Relaxed point defects in Ga2ZnGeN4 (Pmn21)

Each is one defect in a periodic cell, named by the atoms that it adds and removes. Nearby atoms may have rearranged, and its site needn't be the most stable one. Unless it was free, the lattice is the bulk crystal's, which may come from another functional.

N in place of one Ga atom (Ga15Ge8N33Zn8, charge -3, atomic moments summing to 0.7 μB), loosely relaxed in r2SCAN:
64
Lattice="6.395 5.4793 -5.1858 6.395 -5.4793 -5.1858 -6.395 5.4793 -5.1858" pbc="T T T"
Ga 4.778 4.565 -12.945
N 3.193 3.607 -12.385
N 4.714 6.38 -12.327
N 6.379 3.751 -12.235
Ga 7.967 0.925 -10.383
Ga 11.236 0.955 -10.364
Ga 1.583 6.434 -10.39
Ga 4.811 6.397 -10.394
Ga 4.696 0.922 -10.341
Zn 3.157 3.595 -10.345
Ge -0.011 3.651 -10.349
Ge 6.41 3.671 -10.348
N 6.379 1.874 -9.839
N -0.105 1.959 -9.759
N -0.017 7.363 -9.8
N 9.567 1.708 -9.698
N 1.493 4.616 -9.741
N 4.89 4.593 -9.733
N 3.195 7.217 -9.66
N 3.28 1.831 -9.58
Ga 4.803 -0.89 -7.772
Ga 7.998 -0.912 -7.764
Zn 0.07 1.821 -7.805
Ge 3.184 1.816 -7.785
Ge 9.62 1.784 -7.841
Zn 6.387 1.866 -7.813
Ga -1.571 4.579 -7.821
Ga 1.613 4.584 -7.808
Ga 4.779 4.578 -7.8
Zn -0.027 7.33 -7.757
Ge 3.184 7.312 -7.783
Ga 1.588 -0.838 -7.705
N -3.082 3.525 -7.3
N 3.203 -1.867 -7.231
N 3.184 3.63 -7.221
N 4.728 0.925 -7.139
N 8.089 0.937 -7.149
N 0.03 3.786 -7.072
N -1.712 6.391 -7.117
N 1.674 6.414 -7.148
N 4.681 6.406 -7.136
N 6.394 -1.69 -7.041
N 1.711 0.942 -6.984
N 6.326 3.737 -7.019
N -4.282 4.875 -5.406
Zn -2.896 3.551 -5.28
Ga 4.805 0.923 -5.224
Ge 0.043 3.69 -5.206
Zn 3.157 3.67 -5.222
Ge 6.217 3.66 -5.161
Zn 3.181 -1.831 -5.147
Ga 1.611 0.895 -4.87
N -0.058 1.937 -4.654
N 4.873 -0.867 -4.563
N 1.512 -1.004 -4.476
N 3.305 1.824 -4.52
N -1.406 4.593 -4.508
N 1.525 4.583 -4.525
N 4.764 4.6 -4.514
N -5.165 4.572 -4.407
N 1.625 0.986 -2.588
Ge 3.203 1.834 -2.632
Zn -0.054 1.896 -2.552
Ga 1.649 -0.848 -2.208

N in place of one Ga atom (Ga15Ge8N33Zn8, charge +3, atomic moments summing to 0.7 μB), loosely relaxed in r2SCAN:
64
Lattice="6.395 5.4793 -5.1858 6.395 -5.4793 -5.1858 -6.395 5.4793 -5.1858" pbc="T T T"
Ga 4.809 4.564 -12.966
N 3.203 3.588 -12.391
N 6.431 3.767 -12.278
N 4.694 6.38 -12.32
N 2.124 0.551 -10.475
Ga 4.9 0.854 -10.419
Ga 7.979 0.909 -10.378
Ga 11.127 0.91 -10.392
Zn 3.143 3.665 -10.397
Ge 6.399 3.684 -10.386
Ga 1.592 6.404 -10.395
Ga 4.784 6.367 -10.383
N 2.979 1.423 -9.815
N 6.374 1.905 -9.814
N 4.848 4.519 -9.759
N 0.038 7.463 -9.836
N 9.558 1.757 -9.661
N -0.238 2.017 -9.706
N 1.506 4.571 -9.724
N 3.184 7.206 -9.654
Ga 4.796 -0.919 -7.769
Ga 8.006 -0.92 -7.799
Ge 3.123 1.734 -7.771
Zn -0.012 1.827 -7.762
Zn 6.383 1.828 -7.781
Ge 9.58 1.779 -7.79
Ga -1.584 4.544 -7.801
Ga 4.765 4.535 -7.823
Ga 1.583 4.551 -7.78
Zn 0.043 7.344 -7.803
Ge 3.162 7.273 -7.783
Ga 1.635 -0.867 -7.745
Ge -3.109 7.304 -7.694
N 3.182 3.526 -7.297
N 3.19 -1.891 -7.248
N 4.674 0.915 -7.154
N -3.173 3.569 -7.21
N 6.413 -1.749 -7.064
N 1.635 0.917 -7.08
N 8.062 0.902 -7.147
N -0.003 3.729 -7.056
N 6.378 3.755 -7.097
N -1.621 6.375 -7.141
N 1.675 6.374 -7.133
N 4.675 6.354 -7.14
N -4.46 6.2 -6.611
Ge 6.374 3.744 -5.264
Zn 3.185 -1.816 -5.185
Ge 6.38 -1.738 -5.2
Ga 4.792 0.976 -5.176
Zn -3.047 3.545 -5.218
Zn 3.196 3.611 -5.197
Ge 0.028 3.657 -5.192
Ga 1.579 0.915 -5.135
N -4.75 4.901 -4.66
N 4.87 -0.858 -4.556
N -0.014 1.873 -4.59
N 1.534 4.554 -4.554
N 1.498 -0.896 -4.485
N -1.483 4.557 -4.525
N 4.898 4.578 -4.547
N 3.163 1.713 -4.372
Ga 1.613 -1.01 -2.562
Zn -0.194 1.92 -2.61

N in place of one Ge atom (Ga16Ge7N33Zn8, charge +1), loosely relaxed in r2SCAN:
64
Lattice="6.395 5.4793 -5.1858 6.395 -5.4793 -5.1858 -6.395 5.4793 -5.1858" pbc="T T T"
Ga 4.794 4.581 -12.981
N 3.217 3.566 -12.419
N 6.385 3.752 -12.26
N 4.716 6.411 -12.333
Ga 4.798 0.876 -10.367
Ga 7.973 0.876 -10.367
Ga 1.588 1.032 -10.397
Ga 11.183 1.031 -10.397
Zn 3.169 3.608 -10.391
N -0.012 3.71 -10.356
Ge 6.386 3.67 -10.386
Ga 1.51 6.368 -10.394
Ga 4.788 6.397 -10.373
N -0.01 2.255 -9.896
N 6.385 1.88 -9.835
N 1.238 4.417 -9.839
N -0.01 7.414 -9.81
N 3.211 1.733 -9.653
N 9.559 1.732 -9.652
N 4.855 4.561 -9.739
N 3.133 7.153 -9.67
Ga 1.582 -0.899 -7.794
Ge 3.193 1.798 -7.78
Zn 6.386 1.847 -7.798
Ge 9.578 1.797 -7.78
Zn -0.012 1.892 -7.799
Ga -1.557 4.505 -7.81
Ga 1.535 4.505 -7.811
Ga 4.778 4.573 -7.786
Zn -0.009 7.321 -7.767
Ge 3.159 7.259 -7.794
Ga 4.778 -0.943 -7.677
Ga 7.991 -0.944 -7.676
N 3.158 -1.913 -7.231
N -3.189 3.592 -7.246
N 3.17 3.593 -7.249
N -1.682 6.335 -7.154
N 1.664 6.335 -7.153
N 1.659 0.933 -7.148
N 4.705 0.907 -7.132
N 8.066 0.906 -7.131
N 6.386 3.756 -7.078
N 4.692 6.411 -7.143
N -0.01 3.734 -7.002
N 6.385 -1.722 -6.73
Zn 3.214 -1.869 -5.201
Ga 1.585 0.918 -5.188
Ga 4.864 0.89 -5.209
Zn -3.219 3.648 -5.175
Zn 3.199 3.647 -5.179
Ge 6.385 3.723 -5.206
Ge -0.01 3.657 -5.138
N 5.138 -1.066 -4.655
N 1.522 -0.918 -4.553
N -0.011 1.884 -4.573
N -4.914 4.66 -4.562
N 4.893 4.659 -4.563
N 3.241 1.674 -4.486
N -1.511 4.532 -4.457
N 1.492 4.531 -4.457
Ga 1.599 -0.907 -2.6
Ge 3.217 1.779 -2.61
Zn -0.009 1.863 -2.523
N 1.684 0.931 -1.957

N in place of one Ge atom (Ga16Ge7N33Zn8, charge -1), loosely relaxed in r2SCAN:
64
Lattice="6.395 5.4793 -5.1858 6.395 -5.4793 -5.1858 -6.395 5.4793 -5.1858" pbc="T T T"
Ga 4.775 4.571 -12.985
N 3.181 3.582 -12.401
N 6.385 3.761 -12.259
N 4.673 6.377 -12.274
Ga 1.561 0.882 -10.353
Ga 4.786 0.893 -10.382
Ga 7.984 0.894 -10.381
Ga 11.211 0.885 -10.351
Zn 3.07 3.627 -10.375
Ge 6.386 3.668 -10.388
Ga 1.545 6.46 -10.409
Ga 4.797 6.381 -10.341
N 1.235 4.61 -9.884
N 6.385 1.879 -9.848
N -0.01 7.431 -9.818
N -0.008 1.484 -9.668
N 3.187 1.721 -9.674
N 9.583 1.722 -9.673
N 4.848 4.536 -9.733
N 3.18 7.167 -9.649
Ga -1.529 4.536 -7.884
Ga 1.508 4.535 -7.884
Ga 1.601 -0.909 -7.801
Zn -0.009 1.802 -7.804
Ge 3.159 1.812 -7.804
Ge 9.61 1.812 -7.803
Zn 6.384 1.876 -7.809
Ga 4.772 4.574 -7.783
Zn -0.008 7.334 -7.787
Ge 3.183 7.273 -7.778
Ga 4.792 -0.883 -7.698
Ga 7.977 -0.882 -7.698
N -3.153 3.612 -7.284
N 3.133 3.611 -7.285
N 3.195 -1.899 -7.215
N 4.696 0.977 -7.159
N 8.074 0.977 -7.159
N -1.682 6.359 -7.16
N 1.664 6.359 -7.159
N 1.702 0.896 -7.089
N 6.386 3.777 -7.066
N 4.69 6.396 -7.129
N -0.011 3.712 -7.042
N 6.384 -1.556 -6.753
Zn 3.305 -1.85 -5.188
N 6.381 -1.492 -5.232
Ga 1.58 0.903 -5.156
Ga 4.829 0.982 -5.224
Zn -3.156 3.604 -5.211
Zn 3.138 3.606 -5.211
Ge -0.009 3.66 -5.165
Ge 6.384 3.727 -5.181
N 5.137 -0.868 -4.701
N -4.815 4.478 -4.557
N 4.796 4.481 -4.556
N 1.527 -0.941 -4.548
N 3.196 1.691 -4.464
N -0.01 1.897 -4.537
N -1.503 4.552 -4.484
N 1.484 4.553 -4.483
Ga 1.605 -0.906 -2.599
Ge 3.195 1.795 -2.593
Zn -0.009 1.946 -2.378
N 1.688 0.916 -1.944

N in place of one Ge atom (Ga16Ge7N33Zn8, charge -3), loosely relaxed in r2SCAN:
64
Lattice="6.395 5.4793 -5.1858 6.395 -5.4793 -5.1858 -6.395 5.4793 -5.1858" pbc="T T T"
Ga 4.777 4.624 -13.048
N 3.199 3.585 -12.399
N 6.363 3.781 -12.262
N 4.667 6.399 -12.255
Ga 4.815 0.913 -10.409
Ge 6.38 3.688 -10.385
Ga 1.604 0.896 -10.339
Ga 8.021 0.889 -10.335
Zn 3.154 3.657 -10.346
Ga 1.616 6.403 -10.332
Ga 4.788 6.378 -10.332
N 6.404 1.896 -9.841
N 0.006 7.394 -9.82
N 3.234 1.718 -9.661
N 4.899 4.559 -9.688
N 1.655 4.674 -9.716
N 9.583 1.767 -9.648
N 3.244 7.268 -9.644
N 0.07 1.176 -9.42
Ga -1.511 4.521 -7.957
Ga 1.537 -0.859 -7.863
Ga 1.62 4.583 -7.878
Ga 4.696 -0.893 -7.801
Ge 3.197 1.827 -7.784
Ge 9.591 1.808 -7.783
Zn 6.401 1.87 -7.791
Ge -3.179 7.288 -7.782
Zn 0.013 7.337 -7.787
Ge 3.183 7.313 -7.78
Zn 0.023 1.893 -7.701
Ga 4.777 4.587 -7.732
Ga 7.897 -0.94 -7.54
N -3.15 3.619 -7.292
N 3.107 -1.86 -7.246
N 4.722 0.949 -7.176
N 3.187 3.589 -7.19
N -1.671 6.354 -7.18
N 1.746 0.905 -7.074
N 8.065 0.96 -7.115
N 6.398 3.772 -7.057
N 1.69 6.405 -7.094
N 4.705 6.429 -7.145
N 0.033 3.784 -7.044
N 6.159 -1.711 -6.896
N 5.72 -2.07 -5.536
Zn -3.138 3.62 -5.256
Ga 4.938 -4.179 -5.22
Zn 3.135 -1.805 -5.22
Ga 1.615 0.912 -5.164
Ga 4.864 0.886 -5.236
Ge 0.006 3.699 -5.173
Ge 6.362 3.723 -5.169
Zn 3.158 3.618 -5.147
N 4.895 -0.986 -4.767
N 0.013 1.906 -4.618
N -4.795 4.449 -4.609
N 4.797 4.523 -4.589
N -1.512 4.585 -4.555
N 1.475 -0.902 -4.518
N 3.23 1.668 -4.46
N 1.474 4.557 -4.409
Ga 1.607 -0.896 -2.575
Zn -0.015 1.912 -2.562
N 1.684 0.946 -1.939

N in place of one Ge atom (Ga16Ge7N33Zn8, charge -5), loosely relaxed in r2SCAN:
64
Lattice="6.395 5.4793 -5.1858 6.395 -5.4793 -5.1858 -6.395 5.4793 -5.1858" pbc="T T T"
Ga 4.808 4.594 -13.058
N 3.239 3.581 -12.373
N 4.66 6.363 -12.295
N 6.376 3.775 -12.23
Ga 4.811 0.882 -10.375
Ga 8.074 0.962 -10.413
Ge 6.336 3.683 -10.357
Ga 4.767 6.349 -10.378
Ga 1.584 0.892 -10.307
Zn 3.095 3.638 -10.326
Ga 1.591 6.305 -10.339
Ge -0.018 9.16 -10.349
N 6.412 1.892 -9.829
N 0.029 7.352 -9.812
N 4.848 4.543 -9.67
N 3.215 7.225 -9.68
N 3.232 1.713 -9.649
N 9.6 1.833 -9.645
N 1.604 4.612 -9.644
N 0.042 1.357 -9.481
N 6.508 -1.868 -7.986
Ga 1.567 -0.898 -7.846
Ga 8.076 -0.917 -7.822
Ge 3.249 1.768 -7.779
Zn 6.401 1.819 -7.774
Ge 9.595 1.798 -7.79
Ga -1.519 4.51 -7.786
Ga 1.569 4.531 -7.796
Ge -3.194 7.287 -7.758
Zn 0.01 7.333 -7.782
Ge 3.18 7.303 -7.821
Zn 0.027 1.921 -7.669
Ga 4.773 4.6 -7.697
Ga 4.899 -1.05 -7.417
N 3.077 -1.898 -7.247
N 3.213 3.546 -7.219
N -3.181 3.572 -7.212
N 1.764 0.877 -7.102
N 4.753 0.911 -7.079
N 8.08 0.904 -7.129
N 6.396 3.742 -7.054
N -1.674 6.39 -7.149
N 1.69 6.412 -7.147
N 4.707 6.464 -7.123
N 0.019 3.772 -6.889
N 5.34 -1.677 -5.586
Ga 5.025 -3.615 -5.318
Zn 3.017 -1.774 -5.209
Ga 1.597 0.897 -5.193
Zn -3.138 3.628 -5.183
Zn 3.216 3.631 -5.216
Ga 4.8 0.944 -5.129
Ge 0.009 3.712 -4.817
N -0.013 1.784 -4.738
N -4.828 4.465 -4.582
N 1.657 4.667 -4.619
N 1.409 -0.893 -4.483
N 4.65 -0.85 -4.523
N 4.849 4.399 -4.542
N -1.598 4.622 -4.508
N 3.149 1.732 -4.435
Zn 0.051 1.702 -2.662
Ga 1.623 -0.946 -2.554
N 1.723 0.873 -1.9

N in place of one Ge atom (Ga16Ge7N33Zn8, charge -2, atomic moments summing to 0.8 μB), loosely relaxed in r2SCAN:
64
Lattice="6.395 5.4793 -5.1858 6.395 -5.4793 -5.1858 -6.395 5.4793 -5.1858" pbc="T T T"
Ga 4.765 4.578 -12.975
Ge 3.204 7.274 -12.962
N 3.188 3.566 -12.392
N 6.373 3.76 -12.251
N 4.691 6.386 -12.268
Ga 1.593 0.935 -10.355
Ga 4.813 0.914 -10.411
Ga 11.267 0.992 -10.35
Ge 6.397 3.682 -10.376
Ge -0.005 9.186 -10.363
Ga 8.008 0.884 -10.332
Zn 3.151 3.656 -10.334
Ga 1.621 6.389 -10.319
Ga 4.801 6.391 -10.329
N 6.402 1.893 -9.833
N 0.014 7.404 -9.812
N 0.059 1.621 -9.656
N 3.232 1.718 -9.663
N 4.911 4.561 -9.701
N 1.634 4.655 -9.713
N 9.596 1.725 -9.643
N 3.242 7.275 -9.64
Ga -1.502 4.503 -7.926
Ga 1.618 4.571 -7.871
Ga 1.565 -0.892 -7.819
Ga 4.696 -0.875 -7.824
Zn 0.015 1.845 -7.773
Ge 3.187 1.826 -7.79
Zn 6.404 1.863 -7.789
Ga 4.78 4.571 -7.757
Ge -3.181 7.27 -7.789
Zn 0.02 7.319 -7.778
Ge 3.192 7.294 -7.77
Ga 7.917 -0.925 -7.55
N -3.148 3.605 -7.287
N 3.132 -1.872 -7.243
N 4.712 0.952 -7.179
N 3.196 3.586 -7.181
N -1.667 6.342 -7.189
N 1.718 0.903 -7.095
N 8.072 0.957 -7.103
N 6.403 3.769 -7.056
N 1.692 6.396 -7.089
N 4.702 6.4 -7.122
N 0.04 3.75 -7.044
N 6.176 -1.666 -6.875
N 5.517 -1.975 -5.616
Zn 3.167 -1.861 -5.214
Ga 1.61 0.916 -5.168
Ga 4.863 0.937 -5.248
Zn -3.17 3.642 -5.237
Ge 0.009 3.68 -5.174
Zn 3.165 3.636 -5.141
N 4.957 -0.927 -4.76
N 0.016 1.902 -4.586
N -4.838 4.522 -4.572
N -1.509 4.58 -4.561
N 1.511 -0.914 -4.532
N 3.233 1.692 -4.472
N 4.844 4.545 -4.542
N 1.474 4.552 -4.404
Ga 1.616 -0.903 -2.587
Zn -0.018 1.906 -2.505
N 1.692 0.929 -1.952

N in place of one Ge atom (Ga16Ge7N33Zn8, charge -4, atomic moments summing to 0.7 μB), loosely relaxed in r2SCAN:
64
Lattice="6.395 5.4793 -5.1858 6.395 -5.4793 -5.1858 -6.395 5.4793 -5.1858" pbc="T T T"
Ga 4.802 4.562 -13.001
Ge 3.191 7.248 -12.958
N 3.239 3.579 -12.398
N 6.4 3.772 -12.254
N 4.694 6.362 -12.32
Ga 4.794 0.901 -10.356
Ga 7.987 0.877 -10.416
Ge 6.397 3.676 -10.382
Ga 4.81 6.365 -10.391
Ge 0.043 9.228 -10.394
Ga 1.564 0.987 -10.335
Ga 11.258 0.994 -10.34
Zn 3.13 3.661 -10.348
Ga 1.594 6.33 -10.332
N 6.412 1.894 -9.827
N 0.078 7.48 -9.804
N 0.02 1.745 -9.717
N 3.222 1.747 -9.651
N 4.904 4.54 -9.724
N 1.631 4.625 -9.674
N 3.239 7.225 -9.701
N 9.561 1.628 -9.623
N 6.442 -1.845 -7.861
Ga 1.602 -0.908 -7.844
Ga 8.039 -0.928 -7.781
Ge 3.231 1.787 -7.788
Zn 6.417 1.831 -7.786
Zn 0.012 1.92 -7.786
Ga 1.536 4.508 -7.824
Ga 4.771 4.546 -7.786
Ge 3.18 7.243 -7.838
Ge -3.184 7.282 -7.773
Zn 0.016 7.327 -7.781
Ga -1.509 4.533 -7.695
Ga 4.845 -1.001 -7.38
N 3.089 -1.96 -7.304
N -3.173 3.557 -7.242
N 3.205 3.559 -7.225
N 1.672 6.379 -7.153
N 1.74 0.883 -7.13
N 8.07 0.902 -7.11
N 4.752 0.969 -7.083
N 6.415 3.769 -7.087
N -1.664 6.42 -7.119
N 4.673 6.359 -7.123
N 0.02 3.731 -6.861
N 4.837 -1.465 -5.399
Zn 3.024 -2.048 -5.272
Ga 1.621 0.9 -5.206
Ga 4.859 1.102 -5.151
Zn -3.151 3.65 -5.176
Zn 3.21 3.662 -5.226
Ge -0.01 3.672 -4.786
N 0.014 1.762 -4.655
N 4.886 4.546 -4.565
N -4.83 4.578 -4.585
N 1.624 4.603 -4.575
N 1.532 -0.94 -4.543
N 3.178 1.773 -4.458
N -1.596 4.629 -4.5
N 5.063 -0.585 -4.375
Ga 1.652 -0.932 -2.598
Zn 0.01 1.727 -2.54
N 1.738 0.875 -1.931

Zn in place of one N atom (Ga16Ge8N31Zn9, charge +1), loosely relaxed in r2SCAN:
64
Lattice="6.395 5.4793 -5.1858 6.395 -5.4793 -5.1858 -6.395 5.4793 -5.1858" pbc="T T T"
Ga 4.786 4.527 -12.991
N 3.185 3.595 -12.41
N 6.395 3.749 -12.278
N 4.707 6.366 -12.33
Ga 1.706 0.657 -10.497
Ga 11.082 0.656 -10.497
Ga 4.797 0.947 -10.39
Ga 7.992 0.947 -10.39
Zn 3.148 3.645 -10.39
Ge 6.394 3.666 -10.416
Ga 1.622 6.489 -10.412
Ge -0.001 3.877 -10.317
Ga 4.762 6.35 -10.327
N 6.394 1.902 -9.828
N 4.88 4.527 -9.757
N 0 7.362 -9.836
N 3.133 1.717 -9.7
N 9.656 1.718 -9.7
N 1.573 4.721 -9.745
N 3.23 7.237 -9.661
Zn -0.002 1.811 -9.403
Ga 1.608 -0.953 -7.805
Ga 4.785 -0.888 -7.76
Ga 8.005 -0.888 -7.76
Ge 3.171 1.808 -7.825
Zn 6.395 1.845 -7.797
Ge 9.618 1.808 -7.825
Ga 4.79 4.515 -7.828
Ga -1.609 4.616 -7.815
Ga 1.609 4.616 -7.815
Zn 0 7.32 -7.805
Ge 3.194 7.306 -7.8
N -3.169 3.585 -7.266
N 3.168 3.585 -7.266
N 3.209 -1.884 -7.225
N 4.688 0.954 -7.168
N 8.102 0.954 -7.168
N 4.704 6.363 -7.21
N 6.395 -1.69 -7.052
N 1.688 0.886 -7.143
Zn 0 1.895 -7.063
N 6.395 3.752 -7.078
N -1.695 6.425 -7.135
N 1.695 6.426 -7.135
N 0 3.861 -7.016
Zn 3.246 -1.833 -5.205
Ga 4.772 1.011 -5.226
Zn -3.116 3.6 -5.235
Zn 3.115 3.6 -5.235
Ge 6.395 3.634 -5.212
Ga 1.633 0.871 -5.14
Ge 0 3.782 -5.128
N 0 1.917 -4.715
N 1.514 -0.952 -4.571
N 4.821 -0.757 -4.559
N -4.823 4.395 -4.557
N 4.822 4.394 -4.557
N 3.164 1.758 -4.475
N -1.533 4.615 -4.519
N 1.532 4.615 -4.519
Ga 1.605 -0.964 -2.642
Ge 3.2 1.826 -2.613
Zn 0 1.872 -2.565
N 1.69 0.883 -2.024

Zn in place of one N atom (Ga16Ge8N31Zn9, charge +3), loosely relaxed in r2SCAN:
64
Lattice="6.395 5.4793 -5.1858 6.395 -5.4793 -5.1858 -6.395 5.4793 -5.1858" pbc="T T T"
Ga 4.83 4.602 -13.026
Ge 3.22 7.304 -12.976
N 3.207 3.575 -12.569
N 6.383 3.754 -12.271
N 4.706 6.396 -12.334
Zn 3.599 3.355 -10.701
Ga 1.552 6.558 -10.495
Ga 1.583 0.903 -10.412
Ga 4.806 0.862 -10.4
Ga 11.192 0.957 -10.402
Ge 6.419 3.694 -10.407
Ga 4.779 6.381 -10.406
Ga 7.968 1.076 -10.278
N 0.019 1.914 -9.834
N 6.336 1.924 -9.817
N 4.854 4.556 -9.757
N -0.026 7.385 -9.836
N 3.189 1.717 -9.702
N 3.158 7.153 -9.654
N 9.613 1.762 -9.649
Zn 2.16 4.418 -9.197
Ga 1.593 -0.915 -7.798
Ga 7.996 -0.912 -7.835
Zn -0.005 1.85 -7.799
Ge 3.163 1.788 -7.824
Zn 6.348 1.864 -7.799
Ga -1.612 4.56 -7.789
Ga 4.82 4.597 -7.796
Zn -0.025 7.327 -7.799
Ge 3.185 7.296 -7.771
Ga 4.755 -0.897 -7.75
N 3.111 3.657 -7.45
N 3.179 -1.89 -7.224
N 1.665 0.924 -7.163
N 4.679 0.947 -7.154
N 8.067 0.915 -7.208
N -3.207 3.592 -7.223
N -1.695 6.389 -7.157
N 6.403 -1.706 -7.098
N 6.38 3.752 -7.087
N 4.69 6.402 -7.148
N 1.657 6.462 -7.078
N -0.082 3.704 -6.984
Ga 1.555 4.601 -6.837
Zn 3.209 -1.818 -5.197
Ge 6.398 -1.797 -5.231
Ga 1.57 0.909 -5.225
Ga 4.79 0.918 -5.222
Zn -3.243 3.646 -5.197
Ge 6.395 3.701 -5.222
Ge -0.148 3.595 -5.104
Zn 3.266 3.604 -5.047
N 1.465 4.575 -4.681
N 1.515 -0.908 -4.557
N 4.922 -0.898 -4.551
N -0.033 1.835 -4.602
N -4.899 4.57 -4.553
N 4.895 4.601 -4.591
N 3.179 1.707 -4.525
N -1.587 4.557 -4.497
Ge 3.178 1.747 -2.659
Ga 1.596 -0.925 -2.612
Zn -0.005 1.829 -2.58
N 1.674 0.904 -1.975

Zn in place of one N atom (Ga16Ge8N31Zn9, charge +5), loosely relaxed in r2SCAN:
64
Lattice="6.395 5.4793 -5.1858 6.395 -5.4793 -5.1858 -6.395 5.4793 -5.1858" pbc="T T T"
Ga 4.789 4.618 -12.958
N 3.196 3.573 -12.435
N 4.697 6.424 -12.345
N 6.399 3.885 -12.201
Ga 1.658 6.813 -10.638
Zn 3.462 3.496 -10.484
Ga 11.144 0.846 -10.416
Ga 1.608 0.891 -10.402
Ga 4.789 0.912 -10.373
Ga 4.802 6.392 -10.414
Ge 0.011 9.214 -10.372
Ga 7.924 0.981 -10.324
Ge 6.41 3.738 -10.342
N -0.016 1.831 -9.82
N 6.355 1.934 -9.847
N 0.01 7.36 -9.807
N 3.171 1.748 -9.671
N 9.586 1.741 -9.72
N 4.877 4.593 -9.716
N 3.196 7.188 -9.681
Zn 0.347 5.582 -8.687
Ge 9.613 1.797 -7.856
Ga 1.614 -0.878 -7.786
Ga 4.75 -0.923 -7.827
Ga 8.022 -0.946 -7.837
Zn 0.007 1.832 -7.78
Ge 3.194 1.773 -7.803
Zn 6.341 1.862 -7.824
Ga 4.825 4.555 -7.785
Ge 3.191 7.263 -7.813
Ga -1.69 4.494 -7.665
Zn -0.136 7.575 -7.599
N 8.065 0.901 -7.256
N 3.19 -1.918 -7.23
N 6.392 -1.766 -7.16
N 4.707 0.877 -7.181
N -3.242 3.545 -7.227
N 3.329 3.51 -7.165
N 1.619 6.351 -7.222
N 4.677 6.373 -7.153
N 1.686 0.935 -7.145
N -1.677 6.37 -7.149
N -0.002 3.739 -7.048
N 6.406 3.728 -7.047
Ga 1.772 4.435 -6.986
Ge 6.14 -2.053 -5.402
Ga 4.77 0.96 -5.286
Zn 3.068 -1.879 -5.243
Ga 1.593 0.922 -5.211
Zn -3.205 3.67 -5.186
Zn 3.319 3.54 -5.071
Ge -0.07 3.627 -5.143
N 1.517 4.554 -4.664
N -0.012 1.862 -4.644
N -1.54 4.57 -4.559
N 1.533 -0.889 -4.522
N 5.199 -0.807 -4.453
N 3.207 1.671 -4.466
N -4.865 4.565 -4.534
N 4.901 4.561 -4.511
Zn -0.003 1.748 -2.65
Ga 1.587 -0.921 -2.589
Ge 3.178 1.763 -2.609
N 1.679 0.898 -1.952

Zn in place of one N atom (Ga16Ge8N31Zn9, charge -1), loosely relaxed in r2SCAN:
64
Lattice="6.395 5.4793 -5.1858 6.395 -5.4793 -5.1858 -6.395 5.4793 -5.1858" pbc="T T T"
Ga 4.797 4.593 -12.984
N 3.201 3.571 -12.47
N 6.385 3.764 -12.257
N 4.686 6.399 -12.311
Zn 3.561 3.48 -10.552
Ga 1.725 6.576 -10.517
Ga 11.106 0.826 -10.423
Ga 1.545 0.942 -10.366
Ga 4.806 0.92 -10.393
Ge 6.444 3.698 -10.39
Ga 4.782 6.428 -10.368
Ga 7.962 0.937 -10.283
N -0.136 1.719 -9.834
N 6.351 1.933 -9.816
N 0.033 7.397 -9.84
N 9.597 1.747 -9.688
Zn 1.687 4.517 -9.72
N 4.934 4.588 -9.719
N 3.284 7.398 -9.655
N 3.179 1.753 -9.647
Ga 1.588 -0.907 -7.802
Ga 4.729 -0.919 -7.801
Ge 3.196 1.818 -7.751
Ge 9.618 1.847 -7.836
Zn -0.012 1.883 -7.802
Zn 6.337 1.892 -7.792
Ga 4.757 4.541 -7.774
Ga -1.546 4.561 -7.798
Zn 0.035 7.307 -7.8
Ge 3.158 7.294 -7.789
Ga 7.931 -0.889 -7.657
Ga 1.651 4.539 -7.533
N 8.057 1.035 -7.286
N -3.173 3.621 -7.25
N 3.152 -1.879 -7.217
N 6.28 -1.811 -7.184
N 1.672 0.92 -7.155
N 4.658 6.365 -7.17
N 4.704 0.899 -7.14
N 6.396 3.789 -7.065
N -1.674 6.402 -7.148
N 3.29 3.523 -7.044
N 1.677 6.448 -7.017
N -0.031 3.728 -6.947
Ge 6.326 -1.985 -5.282
Zn 3.203 -1.833 -5.203
Ga 1.6 0.917 -5.212
Ga 4.851 0.889 -5.2
Zn -3.191 3.743 -5.227
Ge 6.38 3.697 -5.197
Zn 3.166 3.595 -5.06
Ge -0.03 3.672 -5.101
N 4.879 -0.939 -4.559
N 0.014 1.864 -4.631
N -4.896 4.587 -4.553
N 1.534 -0.903 -4.541
N 3.215 1.666 -4.474
N 4.853 4.523 -4.526
N -1.532 4.624 -4.534
N 1.488 4.573 -4.469
Ga 1.612 -0.911 -2.596
Zn -0.029 1.775 -2.62
Ge 3.193 1.768 -2.623
N 1.686 0.914 -1.939
